Relaxed structures: Pm-3m CoAl(100) on Fm-3m Cu(100)

4 cells of CoAl(100) on 5 of Cu(100), with [001] along [01-3]; the film is strained by +0.2% and +0.2% in the plane and +0.1% along its normal. The learned potential PET-MAD placed the film on the substrate, for up to three pairs of terminations. DFT then relaxed up to 6 Å on each side of the interface, with the rest of the substrate held and the rest of the film rigid, and the same atoms of each slab alone.

The interface (20 Al, 20 Co and 35 Cu atoms), relaxed in r2SCAN+rVV10:
75
Lattice="2.5239 5.0479 0 -5.0479 2.5239 0 0 0 38.4" pbc="T T F"
Cu -2.524 2.523 6.727
Cu 0 2.523 6.727
Cu -2.524 5.047 6.727
Cu 0 5.047 6.727
Cu -2.524 7.57 6.727
Cu -1.263 1.261 8.445
Cu -3.787 3.784 8.445
Cu -1.263 3.784 8.445
Cu 1.261 3.784 8.445
Cu -1.263 6.308 8.445
Cu 0.001 0.001 10.223
Cu -2.523 2.525 10.223
Cu 0.001 2.525 10.223
Cu -2.523 5.049 10.223
Cu 0.001 5.049 10.223
Cu -1.262 1.262 11.976
Cu -3.786 3.786 11.976
Cu -1.262 3.786 11.976
Cu 1.262 3.786 11.976
Cu -1.262 6.31 11.976
Cu -2.522 5.05 13.724
Cu -5.038 2.526 13.76
Cu -2.532 2.524 13.758
Cu -0.002 2.533 13.761
Cu 0.001 5.039 13.757
Cu -1.269 1.258 15.496
Cu -3.76 3.833 15.525
Cu -1.307 3.808 15.53
Cu 1.307 3.77 15.527
Cu -1.275 6.266 15.531
Cu -4.965 2.646 17.231
Cu -0.118 2.587 17.227
Cu -2.594 2.41 17.255
Cu 0.12 4.958 17.261
Cu -2.521 5.078 17.515
Co 0.73 1.89 19.216
Co -1.795 3.293 19.204
Co 1.856 4.393 19.223
Co -0.692 5.804 19.212
Al -1.24 1.32 20.479
Al -3.759 2.586 20.535
Al 0.025 3.846 20.538
Al -2.5 5.104 20.567
Co 0.651 1.946 21.986
Co -1.861 3.21 21.984
Co 1.912 4.48 21.986
Co -0.603 5.746 21.985
Al -1.237 1.321 23.368
Al -3.761 2.584 23.37
Al 0.025 3.846 23.37
Al -2.499 5.107 23.37
Co 0.656 1.953 24.791
Co -1.868 3.214 24.791
Co 1.918 4.476 24.791
Co -0.606 5.739 24.791
Al -1.237 1.322 26.201
Al -3.761 2.583 26.201
Al 0.025 3.845 26.201
Al -2.499 5.107 26.201
Co 0.657 1.953 27.6
Co -1.867 3.215 27.6
Co 1.919 4.477 27.6
Co -0.605 5.739 27.6
Al -1.237 1.322 28.99
Al -3.761 2.584 28.99
Al 0.025 3.846 28.99
Al -2.499 5.108 28.99
Co 0.656 1.953 30.443
Co -1.868 3.215 30.443
Co 1.918 4.477 30.443
Co -0.606 5.739 30.443
Al -1.238 1.324 31.764
Al -3.761 2.586 31.764
Al 0.025 3.848 31.764
Al -2.499 5.11 31.764

The strained slab of Pm-3m CoAl(100) alone (20 Al and 20 Co atoms), relaxed in r2SCAN+rVV10:
40
Lattice="2.5239 5.0479 0 -5.0479 2.5239 0 0 0 25.6" pbc="T T F"
Co 0.66 1.953 6.537
Co -1.868 3.217 6.537
Co 1.92 4.479 6.537
Co -0.603 5.741 6.537
Al -1.234 1.324 7.805
Al -3.759 2.585 7.807
Al 0.027 3.847 7.805
Al -2.496 5.11 7.806
Co 0.658 1.955 9.26
Co -1.866 3.216 9.26
Co 1.92 4.479 9.26
Co -0.603 5.74 9.26
Al -1.235 1.323 10.64
Al -3.759 2.585 10.64
Al 0.027 3.847 10.64
Al -2.497 5.109 10.64
Co 0.658 1.954 12.056
Co -1.866 3.216 12.056
Co 1.92 4.478 12.056
Co -0.604 5.74 12.056
Al -1.235 1.323 13.466
Al -3.759 2.585 13.466
Al 0.027 3.847 13.466
Al -2.497 5.109 13.466
Co 0.659 1.955 14.866
Co -1.865 3.217 14.866
Co 1.921 4.479 14.866
Co -0.603 5.74 14.866
Al -1.235 1.323 16.256
Al -3.759 2.585 16.256
Al 0.027 3.847 16.256
Al -2.497 5.109 16.256
Co 0.659 1.955 17.708
Co -1.865 3.217 17.708
Co 1.92 4.479 17.708
Co -0.603 5.741 17.708
Al -1.235 1.326 19.029
Al -3.759 2.588 19.029
Al 0.027 3.85 19.029
Al -2.497 5.112 19.029

The interface (20 Al, 20 Co and 35 Cu atoms), relaxed in r2SCAN+rVV10:
75
Lattice="2.5239 5.0479 0 -5.0479 2.5239 0 0 0 38.4" pbc="T T F"
Cu -2.524 2.523 6.597
Cu 0 2.523 6.597
Cu -2.524 5.047 6.597
Cu 0 5.047 6.597
Cu -2.524 7.57 6.597
Cu -1.263 1.261 8.315
Cu -3.787 3.784 8.315
Cu -1.263 3.784 8.315
Cu 1.261 3.784 8.315
Cu -1.263 6.308 8.315
Cu 0.001 0.001 10.093
Cu -2.523 2.525 10.093
Cu 0.001 2.525 10.093
Cu -2.523 5.049 10.093
Cu 0.001 5.049 10.093
Cu -1.262 1.262 11.847
Cu -3.786 3.786 11.847
Cu -1.262 3.786 11.847
Cu 1.262 3.786 11.847
Cu -1.262 6.31 11.847
Cu -2.527 2.538 13.63
Cu 0.001 2.526 13.61
Cu -2.521 5.034 13.628
Cu 2.511 5.045 13.629
Cu 0.015 5.052 13.629
Cu -1.264 6.309 15.35
Cu -1.245 1.3 15.404
Cu -3.822 3.803 15.407
Cu -1.225 3.775 15.406
Cu 1.25 3.751 15.409
Cu -2.581 2.559 17.117
Cu -2.465 5.009 17.134
Cu 2.49 4.994 17.128
Cu 0.041 5.11 17.121
Cu -0.003 2.539 17.469
Al -1.853 1.832 19.291
Al -4.311 3.234 19.284
Al -0.731 4.42 19.291
Al -3.192 5.824 19.284
Co 0.002 2.564 20.713
Co -1.261 6.352 20.742
Co -2.523 3.828 20.752
Co 1.264 5.088 20.753
Al -1.891 1.936 22.159
Al -4.417 3.196 22.159
Al -0.627 4.458 22.159
Al -3.153 5.719 22.159
Co 0.002 2.566 23.584
Co -2.522 3.828 23.589
Co 1.264 5.09 23.589
Co -1.26 6.352 23.59
Al -1.891 1.935 24.987
Al -4.415 3.197 24.987
Al -0.629 4.459 24.987
Al -3.153 5.721 24.987
Co 0.002 2.566 26.396
Co -2.522 3.828 26.396
Co 1.264 5.09 26.396
Co -1.26 6.352 26.396
Al -1.892 1.935 27.795
Al -4.416 3.197 27.795
Al -0.63 4.459 27.795
Al -3.154 5.721 27.795
Co 0.002 2.567 29.18
Co -2.522 3.829 29.18
Co 1.264 5.09 29.18
Co -1.26 6.353 29.18
Al -1.892 1.936 30.624
Al -4.416 3.198 30.624
Al -0.63 4.46 30.624
Al -3.154 5.722 30.624
Co 0.001 2.567 31.882
Co -2.523 3.829 31.882
Co 1.263 5.091 31.882
Co -1.261 6.353 31.882

The strained slab of Pm-3m CoAl(100) alone (20 Al and 20 Co atoms), relaxed in r2SCAN+rVV10:
40
Lattice="2.5239 5.0479 0 -5.0479 2.5239 0 0 0 25.6" pbc="T T F"
Al -1.891 1.939 6.489
Al -4.415 3.201 6.489
Al -0.629 4.463 6.489
Al -3.152 5.725 6.489
Co 0.002 2.57 7.826
Co -2.522 3.832 7.826
Co 1.264 5.094 7.826
Co -1.26 6.356 7.825
Al -1.891 1.939 9.311
Al -4.415 3.201 9.311
Al -0.629 4.463 9.311
Al -3.152 5.725 9.311
Co 0.002 2.57 10.726
Co -2.522 3.832 10.726
Co 1.264 5.094 10.726
Co -1.26 6.356 10.726
Al -1.891 1.939 12.134
Al -4.415 3.201 12.134
Al -0.629 4.463 12.134
Al -3.153 5.725 12.134
Co 0.002 2.57 13.544
Co -2.522 3.832 13.544
Co 1.264 5.094 13.544
Co -1.26 6.356 13.544
Al -1.891 1.94 14.943
Al -4.415 3.202 14.943
Al -0.629 4.464 14.943
Al -3.153 5.726 14.943
Co 0.003 2.571 16.327
Co -2.521 3.833 16.327
Co 1.265 5.095 16.327
Co -1.259 6.357 16.327
Al -1.891 1.94 17.772
Al -4.415 3.202 17.772
Al -0.629 4.464 17.772
Al -3.153 5.726 17.772
Co 0.002 2.571 19.03
Co -2.522 3.833 19.03
Co 1.264 5.095 19.03
Co -1.26 6.357 19.03
